Relaxed structures from a DFT study of Si on Ga's site at the threading edge (a-type) dislocation in GaN (P63mc)

They can include metastable forms and reference structures, such as a clean host or a free molecule. Learned potentials proposed many of the starting structures, and made any amorphous part.

The defect in the perfect supercell (Ga335N336Si, charge +1), relaxed in r2SCAN:
672
Lattice="17.5099 -19.2996 0 20.6935 19.2996 0 0 0 10.3674" pbc="T T T"
Ga 15.908 -14.722 0.007
Ga 19.112 -14.722 0.007
Ga 17.51 -11.952 0.001
Ga 1.571 -0.919 0.007
Ga 4.772 -0.917 0.001
Ga 33.431 -0.917 0.001
Ga 36.632 -0.919 0.007
Ga 3.173 1.856 0.007
Ga 35.03 1.856 0.007
N 17.51 -17.461 1.787
N 15.918 -14.711 1.95
N 14.33 -11.954 1.949
N 20.689 -11.954 1.949
N 11.145 -11.949 1.949
N 23.874 -11.949 1.949
N 9.552 -9.191 1.948
N 12.737 -9.194 1.948
N 15.919 -9.194 1.949
N 19.101 -9.194 1.949
N 22.283 -9.194 1.948
N 25.468 -9.191 1.948
N 7.958 -6.432 1.948
N 11.143 -6.435 1.948
N 14.326 -6.435 1.948
N 17.51 -6.436 1.948
N 20.693 -6.436 1.948
N 23.876 -6.435 1.948
N 27.061 -6.433 1.948
N 30.245 -6.431 1.948
N 6.365 -3.674 1.949
N 9.55 -3.676 1.948
N 12.734 -3.677 1.948
N 15.918 -3.677 1.947
N 19.101 -3.677 1.947
N 22.285 -3.677 1.947
N 25.469 -3.677 1.947
N 28.654 -3.675 1.948
N 31.839 -3.673 1.949
N 7.956 -0.918 1.949
N 11.14 -0.919 1.948
N 14.325 -0.92 1.947
N 17.509 -0.92 1.947
N 20.694 -0.92 1.947
N 23.878 -0.919 1.947
N 27.063 -0.919 1.948
N 30.248 -0.918 1.949
N 36.617 -0.915 1.95
N 6.359 1.837 1.949
N 9.546 1.838 1.948
N 12.732 1.838 1.947
N 15.917 1.838 1.947
N 19.102 1.838 1.947
N 22.286 1.838 1.947
N 25.471 1.838 1.947
N 28.657 1.838 1.948
N 31.844 1.838 1.949
N 35.026 1.841 1.95
N 7.956 4.594 1.949
N 11.141 4.595 1.948
N 14.325 4.595 1.947
N 17.51 4.596 1.947
N 20.694 4.596 1.947
N 23.878 4.595 1.947
N 27.063 4.595 1.948
N 30.247 4.595 1.949
N 9.549 7.352 1.948
N 12.734 7.353 1.947
N 15.918 7.354 1.947
N 19.102 7.354 1.947
N 22.286 7.354 1.947
N 25.47 7.353 1.947
N 28.654 7.353 1.948
N 11.142 10.11 1.948
N 14.327 10.112 1.947
N 17.51 10.112 1.948
N 20.694 10.112 1.948
N 23.877 10.112 1.948
N 27.061 10.111 1.948
N 15.92 12.871 1.948
N 19.102 12.87 1.949
N 22.285 12.87 1.949
N 25.468 12.871 1.948
N 17.513 15.631 1.949
N 23.874 15.631 1.949
N 19.101 -14.711 1.95
N 22.281 -14.707 1.951
N 17.51 -11.953 1.953
N 1.586 -0.915 1.95
N 4.771 -0.916 1.953
N 33.433 -0.916 1.953
N 3.178 1.841 1.95
N 33.432 4.593 1.951
N 20.694 15.628 1.951
Ga 14.32 -15.62 2.598
Ga 17.51 -15.615 2.568
Ga 20.7 -15.62 2.598
Ga 12.733 -12.864 2.589
Ga 15.918 -12.863 2.593
Ga 19.102 -12.863 2.593
Ga 22.287 -12.864 2.589
Ga 11.142 -10.108 2.587
Ga 14.327 -10.109 2.587
Ga 17.51 -10.107 2.589
Ga 20.693 -10.109 2.587
Ga 23.877 -10.108 2.587
Ga 27.061 -10.109 2.586
Ga 9.551 -7.352 2.586
Ga 12.735 -7.353 2.586
Ga 15.918 -7.352 2.587
Ga 19.102 -7.352 2.587
Ga 22.285 -7.353 2.586
Ga 25.469 -7.352 2.586
Ga 28.652 -7.352 2.586
Ga 4.776 -4.595 2.587
Ga 7.96 -4.595 2.587
Ga 11.143 -4.596 2.586
Ga 14.327 -4.595 2.586
Ga 17.51 -4.595 2.586
Ga 20.693 -4.595 2.586
Ga 23.877 -4.596 2.586
Ga 27.06 -4.595 2.586
Ga 30.244 -4.595 2.587
Ga 3.186 -1.84 2.593
Ga 6.369 -1.839 2.589
Ga 9.552 -1.839 2.587
Ga 12.735 -1.838 2.586
Ga 15.918 -1.838 2.586
Ga 19.102 -1.838 2.586
Ga 22.285 -1.838 2.586
Ga 25.469 -1.838 2.586
Ga 28.652 -1.838 2.587
Ga 31.834 -1.839 2.589
Ga 35.017 -1.84 2.593
Ga 1.599 0.915 2.568
Ga 4.778 0.918 2.593
Ga 7.959 0.919 2.587
Ga 11.142 0.919 2.586
Ga 14.326 0.919 2.586
Ga 17.51 0.919 2.585
Ga 20.694 0.919 2.585
Ga 23.877 0.919 2.586
Ga 27.061 0.919 2.586
Ga 30.244 0.919 2.587
Ga 33.425 0.918 2.593
Ga 36.604 0.915 2.568
Ga 6.37 3.676 2.589
Ga 9.552 3.676 2.587
Ga 12.735 3.676 2.586
Ga 15.918 3.676 2.586
Ga 19.102 3.676 2.585
Ga 22.285 3.676 2.586
Ga 25.469 3.676 2.586
Ga 28.651 3.676 2.587
Ga 31.833 3.677 2.589
Ga 7.96 6.434 2.587
Ga 11.143 6.434 2.586
Ga 14.326 6.433 2.586
Ga 17.51 6.433 2.586
Ga 20.693 6.433 2.586
Ga 23.877 6.433 2.586
Ga 27.06 6.433 2.586
Ga 30.243 6.434 2.587
Ga 12.735 9.191 2.586
Ga 15.918 9.19 2.586
Ga 19.102 9.19 2.586
Ga 22.285 9.19 2.586
Ga 25.469 9.19 2.586
Ga 28.652 9.191 2.586
Ga 14.326 11.948 2.586
Ga 17.509 11.947 2.587
Ga 20.693 11.946 2.587
Ga 23.878 11.947 2.587
Ga 27.06 11.948 2.586
Ga 15.918 14.705 2.587
Ga 19.1 14.702 2.589
Ga 22.286 14.702 2.589
Ga 20.693 17.454 2.598
N 14.33 -15.625 4.549
N 17.51 -15.636 4.516
N 20.69 -15.625 4.549
N 12.736 -12.868 4.542
N 15.92 -12.875 4.545
N 19.099 -12.875 4.545
N 22.283 -12.868 4.542
N 11.143 -10.11 4.54
N 14.328 -10.114 4.541
N 17.51 -10.114 4.542
N 20.691 -10.115 4.541
N 23.876 -10.111 4.54
N 27.06 -10.109 4.54
N 9.55 -7.352 4.54
N 12.735 -7.355 4.54
N 15.918 -7.355 4.54
N 19.101 -7.355 4.54
N 22.284 -7.355 4.54
N 25.469 -7.353 4.54
N 28.653 -7.351 4.54
N 4.772 -4.591 4.541
N 7.957 -4.594 4.54
N 11.142 -4.596 4.54
N 14.326 -4.597 4.54
N 17.509 -4.597 4.539
N 20.693 -4.597 4.539
N 23.877 -4.596 4.539
N 27.062 -4.595 4.54
N 30.246 -4.593 4.54
N 3.178 -1.832 4.546
N 6.364 -1.836 4.542
N 9.548 -1.838 4.54
N 12.733 -1.839 4.539
N 15.917 -1.839 4.539
N 19.101 -1.839 4.539
N 22.286 -1.839 4.539
N 25.47 -1.838 4.539
N 28.655 -1.837 4.54
N 31.84 -1.836 4.542
N 35.026 -1.832 4.545
N 1.581 0.925 4.516
N 4.767 0.921 4.546
N 7.954 0.92 4.541
N 11.139 0.919 4.54
N 14.325 0.919 4.539
N 17.509 0.919 4.539
N 20.694 0.919 4.539
N 23.879 0.919 4.539
N 27.064 0.919 4.54
N 30.25 0.92 4.541
N 33.436 0.921 4.545
N 36.623 0.926 4.516
N 6.364 3.675 4.542
N 9.549 3.676 4.54
N 12.733 3.676 4.539
N 15.917 3.676 4.539
N 19.102 3.676 4.539
N 22.286 3.676 4.539
N 25.47 3.676 4.539
N 28.655 3.676 4.54
N 31.839 3.676 4.542
N 7.957 6.432 4.54
N 11.142 6.433 4.54
N 14.326 6.434 4.539
N 17.51 6.434 4.539
N 20.694 6.434 4.539
N 23.878 6.434 4.539
N 27.062 6.434 4.54
N 30.246 6.433 4.54
N 12.735 9.191 4.539
N 15.918 9.192 4.539
N 19.102 9.192 4.539
N 22.285 9.192 4.539
N 25.469 9.191 4.54
N 28.653 9.191 4.54
N 17.511 11.95 4.54
N 20.694 11.95 4.54
N 23.877 11.95 4.54
N 27.059 11.95 4.54
N 14.328 11.95 4.54
N 15.922 14.709 4.541
N 19.102 14.708 4.542
N 22.285 14.708 4.542
N 20.694 17.466 4.549
Ga 17.51 -17.461 5.167
Ga 15.921 -14.707 5.179
Ga 19.099 -14.707 5.179
Ga 22.29 -14.702 5.181
Ga 11.141 -11.946 5.179
Ga 14.325 -11.948 5.181
Ga 17.51 -11.945 5.181
Ga 20.694 -11.948 5.181
Ga 23.879 -11.946 5.179
Ga 9.55 -9.19 5.178
Ga 12.734 -9.191 5.179
Ga 15.918 -9.189 5.179
Ga 19.102 -9.19 5.179
Ga 22.285 -9.191 5.179
Ga 25.47 -9.19 5.178
Ga 7.959 -6.433 5.178
Ga 11.143 -6.434 5.178
Ga 14.326 -6.433 5.178
Ga 17.51 -6.433 5.178
Ga 20.694 -6.433 5.178
Ga 23.877 -6.433 5.178
Ga 27.061 -6.433 5.178
Ga 30.244 -6.433 5.178
Ga 6.368 -3.677 5.18
Ga 9.552 -3.676 5.179
Ga 12.735 -3.676 5.178
Ga 15.918 -3.676 5.178
Ga 19.102 -3.676 5.178
Ga 22.285 -3.676 5.178
Ga 25.468 -3.676 5.178
Ga 28.652 -3.676 5.178
Ga 31.835 -3.677 5.179
Ga 1.591 -0.915 5.179
Ga 4.777 -0.92 5.181
Ga 7.96 -0.919 5.179
Ga 11.143 -0.919 5.178
Ga 14.326 -0.919 5.178
Ga 17.51 -0.919 5.177
Ga 20.694 -0.919 5.177
Ga 23.877 -0.919 5.178
Ga 27.06 -0.919 5.178
Ga 30.243 -0.919 5.179
Ga 33.426 -0.92 5.181
Ga 36.612 -0.915 5.179
Ga 3.18 1.837 5.179
Ga 6.368 1.839 5.181
Ga 9.551 1.838 5.179
Ga 12.734 1.838 5.178
Ga 15.918 1.838 5.177
Ga 19.102 1.838 5.177
Ga 22.285 1.838 5.177
Ga 25.469 1.838 5.178
Ga 28.653 1.838 5.179
Ga 31.836 1.839 5.181
Ga 35.024 1.837 5.179
Ga 7.961 4.596 5.179
Ga 11.144 4.596 5.178
Ga 14.327 4.595 5.178
Ga 17.51 4.595 5.177
Ga 20.693 4.595 5.177
Ga 23.877 4.595 5.178
Ga 27.06 4.595 5.178
Ga 30.242 4.596 5.179
Ga 33.423 4.598 5.181
Ga 9.552 7.353 5.178
Ga 12.735 7.353 5.178
Ga 15.918 7.352 5.178
Ga 19.102 7.352 5.178
Ga 22.285 7.352 5.178
Ga 25.468 7.352 5.178
Ga 28.651 7.353 5.178
Ga 11.143 10.11 5.178
Ga 14.327 10.11 5.178
Ga 17.51 10.109 5.178
Ga 20.693 10.108 5.178
Ga 23.877 10.109 5.178
Ga 27.06 10.11 5.178
Ga 15.918 12.867 5.179
Ga 19.101 12.864 5.179
Ga 22.285 12.864 5.179
Ga 25.468 12.867 5.179
Ga 17.51 15.623 5.181
Ga 20.693 15.618 5.181
Ga 23.877 15.623 5.181
N 17.51 -17.461 7.115
N 15.931 -14.717 7.144
N 19.089 -14.717 7.144
N 22.281 -14.707 7.134
N 14.331 -11.955 7.136
N 17.51 -11.952 7.135
N 20.688 -11.955 7.136
N 11.145 -11.949 7.133
N 23.874 -11.95 7.133
N 9.552 -9.191 7.132
N 12.737 -9.194 7.133
N 15.919 -9.194 7.133
N 19.101 -9.194 7.133
N 22.282 -9.195 7.133
N 25.468 -9.192 7.132
N 7.959 -6.432 7.132
N 11.143 -6.435 7.132
N 14.326 -6.435 7.132
N 17.51 -6.436 7.132
N 20.693 -6.436 7.132
N 23.876 -6.435 7.132
N 27.061 -6.433 7.131
N 30.245 -6.432 7.132
N 6.365 -3.674 7.133
N 9.55 -3.676 7.132
N 12.734 -3.677 7.131
N 15.918 -3.677 7.131
N 19.101 -3.677 7.131
N 22.285 -3.677 7.131
N 25.469 -3.677 7.131
N 28.654 -3.675 7.132
N 31.839 -3.673 7.133
N 1.588 -0.902 7.144
N 4.772 -0.917 7.135
N 7.956 -0.918 7.133
N 11.14 -0.919 7.132
N 14.325 -0.92 7.131
N 17.509 -0.92 7.131
N 20.694 -0.92 7.131
N 23.878 -0.919 7.131
N 27.063 -0.919 7.132
N 30.248 -0.918 7.133
N 33.431 -0.917 7.135
N 36.616 -0.901 7.144
N 3.167 1.833 7.144
N 6.358 1.837 7.136
N 9.546 1.838 7.133
N 12.732 1.838 7.131
N 15.917 1.838 7.131
N 19.102 1.838 7.131
N 22.286 1.838 7.131
N 25.472 1.838 7.131
N 28.658 1.838 7.133
N 31.845 1.838 7.136
N 35.037 1.833 7.144
N 7.955 4.594 7.133
N 11.14 4.595 7.132
N 14.325 4.595 7.131
N 17.51 4.596 7.131
N 20.694 4.596 7.131
N 23.878 4.596 7.131
N 27.063 4.595 7.132
N 30.248 4.594 7.133
N 33.432 4.593 7.134
N 9.549 7.352 7.132
N 12.734 7.353 7.131
N 15.918 7.354 7.131
N 19.102 7.354 7.131
N 22.286 7.354 7.131
N 25.47 7.353 7.131
N 28.654 7.353 7.132
N 11.142 10.11 7.131
N 14.327 10.112 7.131
N 17.51 10.112 7.131
N 20.694 10.112 7.132
N 23.877 10.112 7.132
N 27.061 10.111 7.132
N 15.92 12.872 7.133
N 19.102 12.871 7.133
N 22.285 12.871 7.133
N 25.467 12.871 7.133
N 17.514 15.632 7.136
N 20.694 15.629 7.134
N 23.873 15.632 7.136
Ga 14.323 -15.622 7.768
Ga 17.51 -15.643 7.769
Ga 20.697 -15.622 7.768
Ga 12.733 -12.865 7.772
Ga 15.921 -12.868 7.771
Ga 19.098 -12.868 7.771
Ga 22.286 -12.865 7.772
Ga 11.142 -10.109 7.771
Ga 14.328 -10.11 7.771
Ga 17.51 -10.108 7.772
Ga 20.692 -10.11 7.771
Ga 23.877 -10.109 7.771
Ga 27.061 -10.109 7.77
Ga 9.551 -7.352 7.77
Ga 12.735 -7.353 7.77
Ga 15.918 -7.352 7.77
Ga 19.102 -7.352 7.77
Ga 22.285 -7.353 7.77
Ga 25.469 -7.352 7.77
Ga 28.652 -7.352 7.77
Ga 4.775 -4.593 7.771
Ga 7.96 -4.595 7.771
Ga 11.143 -4.596 7.77
Ga 14.326 -4.595 7.77
Ga 17.51 -4.595 7.77
Ga 20.693 -4.595 7.77
Ga 23.877 -4.596 7.77
Ga 27.06 -4.595 7.77
Ga 30.244 -4.595 7.77
Ga 3.184 -1.834 7.771
Ga 6.369 -1.839 7.772
Ga 9.552 -1.838 7.77
Ga 12.735 -1.838 7.77
Ga 15.918 -1.838 7.769
Ga 19.102 -1.838 7.769
Ga 22.285 -1.838 7.769
Ga 25.469 -1.838 7.77
Ga 28.652 -1.838 7.77
Ga 31.835 -1.839 7.771
Ga 35.019 -1.834 7.771
Ga 1.575 0.929 7.769
Ga 4.773 0.917 7.771
Ga 7.958 0.918 7.771
Ga 11.142 0.919 7.77
Ga 14.326 0.919 7.769
Ga 17.51 0.919 7.769
Ga 20.694 0.919 7.769
Ga 23.877 0.919 7.769
Ga 27.061 0.919 7.77
Ga 30.246 0.919 7.771
Ga 33.431 0.917 7.771
Ga 36.628 0.929 7.769
Ga 6.369 3.676 7.772
Ga 9.552 3.676 7.77
Ga 12.735 3.676 7.77
Ga 15.918 3.676 7.769
Ga 19.102 3.676 7.769
Ga 22.285 3.676 7.769
Ga 25.469 3.676 7.77
Ga 28.652 3.676 7.77
Ga 31.834 3.677 7.772
Ga 7.96 6.434 7.771
Ga 11.143 6.434 7.77
Ga 14.326 6.433 7.769
Ga 17.51 6.433 7.769
Ga 20.693 6.433 7.769
Ga 23.877 6.433 7.769
Ga 27.06 6.433 7.77
Ga 30.243 6.434 7.771
Ga 12.735 9.191 7.77
Ga 15.918 9.19 7.77
Ga 19.101 9.19 7.77
Ga 22.285 9.19 7.77
Ga 25.469 9.19 7.77
Ga 28.652 9.191 7.77
Ga 14.327 11.949 7.77
Ga 17.509 11.947 7.77
Ga 20.693 11.947 7.771
Ga 23.877 11.947 7.771
Ga 27.06 11.949 7.77
Ga 15.918 14.706 7.771
Ga 19.101 14.703 7.772
Ga 22.286 14.703 7.772
Ga 20.693 17.458 7.768
N 14.33 -15.625 9.722
N 20.69 -15.626 9.723
N 12.739 -12.87 9.725
N 15.933 -12.899 9.727
N 19.087 -12.9 9.727
N 22.28 -12.871 9.725
N 11.144 -10.111 9.724
N 14.332 -10.122 9.725
N 17.51 -10.121 9.726
N 20.687 -10.123 9.725
N 23.875 -10.112 9.724
N 27.06 -10.11 9.723
N 9.55 -7.352 9.724
N 12.736 -7.357 9.724
N 15.918 -7.358 9.724
N 19.101 -7.358 9.724
N 22.283 -7.358 9.724
N 25.469 -7.353 9.723
N 28.654 -7.351 9.723
N 4.767 -4.583 9.725
N 7.955 -4.592 9.724
N 11.141 -4.596 9.723
N 14.326 -4.598 9.723
N 17.509 -4.598 9.723
N 20.693 -4.598 9.723
N 23.877 -4.597 9.723
N 27.062 -4.595 9.723
N 30.248 -4.592 9.724
N 3.162 -1.808 9.727
N 6.357 -1.832 9.726
N 9.546 -1.837 9.724
N 12.732 -1.839 9.723
N 15.917 -1.839 9.723
N 19.101 -1.839 9.723
N 22.286 -1.839 9.723
N 25.471 -1.838 9.723
N 28.658 -1.836 9.724
N 31.846 -1.832 9.726
N 35.041 -1.808 9.726
N 4.739 0.923 9.727
N 7.945 0.92 9.725
N 11.136 0.919 9.724
N 14.324 0.919 9.723
N 17.509 0.919 9.723
N 20.694 0.919 9.723
N 23.88 0.919 9.723
N 27.067 0.919 9.723
N 30.259 0.92 9.725
N 33.464 0.923 9.726
N 6.361 3.674 9.725
N 9.547 3.675 9.724
N 12.732 3.676 9.723
N 15.917 3.676 9.723
N 19.102 3.676 9.723
N 22.286 3.676 9.723
N 25.471 3.676 9.723
N 28.656 3.676 9.724
N 31.842 3.674 9.725
N 7.956 6.431 9.724
N 11.141 6.433 9.723
N 14.326 6.434 9.723
N 17.51 6.434 9.723
N 20.694 6.434 9.723
N 23.878 6.434 9.723
N 27.062 6.433 9.723
N 30.247 6.432 9.724
N 12.735 9.192 9.723
N 15.918 9.192 9.723
N 19.102 9.193 9.723
N 22.286 9.193 9.723
N 25.469 9.192 9.723
N 28.653 9.191 9.724
N 14.329 11.953 9.724
N 17.511 11.952 9.724
N 20.694 11.952 9.724
N 23.876 11.951 9.724
N 27.058 11.952 9.724
N 15.926 14.717 9.725
N 19.103 14.711 9.725
N 22.284 14.711 9.725
N 20.694 17.466 9.722
N 17.51 -15.782 9.778
N 1.454 0.999 9.778
N 36.748 0.998 9.777
Si 17.51 -17.462 10.365
Ga 22.291 -14.701 10.366
Ga 14.331 -11.957 10.364
Ga 20.689 -11.957 10.364
Ga 11.142 -11.946 10.363
Ga 23.878 -11.947 10.363
Ga 9.551 -9.19 10.362
Ga 12.737 -9.194 10.362
Ga 15.919 -9.192 10.364
Ga 19.101 -9.192 10.364
Ga 22.283 -9.194 10.362
Ga 25.469 -9.19 10.362
Ga 7.959 -6.432 10.362
Ga 11.144 -6.435 10.362
Ga 14.327 -6.434 10.362
Ga 17.51 -6.434 10.362
Ga 20.693 -6.434 10.362
Ga 23.876 -6.435 10.362
Ga 27.061 -6.433 10.362
Ga 30.245 -6.432 10.362
Ga 6.366 -3.674 10.364
Ga 9.551 -3.676 10.362
Ga 12.735 -3.676 10.362
Ga 15.918 -3.676 10.361
Ga 19.102 -3.676 10.361
Ga 22.285 -3.677 10.361
Ga 25.469 -3.677 10.361
Ga 28.653 -3.676 10.362
Ga 31.837 -3.674 10.364
Ga 7.957 -0.919 10.364
Ga 11.142 -0.919 10.362
Ga 14.326 -0.919 10.361
Ga 17.51 -0.919 10.361
Ga 20.694 -0.919 10.361
Ga 23.877 -0.919 10.361
Ga 27.061 -0.919 10.362
Ga 30.246 -0.919 10.363
Ga 6.357 1.838 10.364
Ga 9.546 1.838 10.362
Ga 12.733 1.838 10.361
Ga 15.917 1.838 10.361
Ga 19.102 1.838 10.361
Ga 22.286 1.838 10.361
Ga 25.471 1.838 10.361
Ga 28.657 1.838 10.362
Ga 31.846 1.839 10.364
Ga 7.96 4.595 10.363
Ga 11.143 4.595 10.362
Ga 14.326 4.595 10.361
Ga 17.51 4.595 10.361
Ga 20.694 4.595 10.361
Ga 23.877 4.595 10.361
Ga 27.061 4.595 10.362
Ga 30.243 4.595 10.363
Ga 33.423 4.598 10.366
Ga 9.551 7.353 10.362
Ga 12.735 7.353 10.361
Ga 15.918 7.353 10.361
Ga 19.102 7.352 10.361
Ga 22.285 7.352 10.361
Ga 25.469 7.352 10.361
Ga 28.652 7.353 10.362
Ga 11.143 10.11 10.362
Ga 14.327 10.111 10.361
Ga 17.51 10.11 10.362
Ga 20.693 10.109 10.362
Ga 23.877 10.11 10.362
Ga 27.06 10.111 10.362
Ga 15.92 12.871 10.362
Ga 19.101 12.866 10.363
Ga 22.286 12.866 10.363
Ga 25.467 12.871 10.362
Ga 17.515 15.633 10.364
Ga 20.693 15.618 10.366
Ga 23.872 15.633 10.364
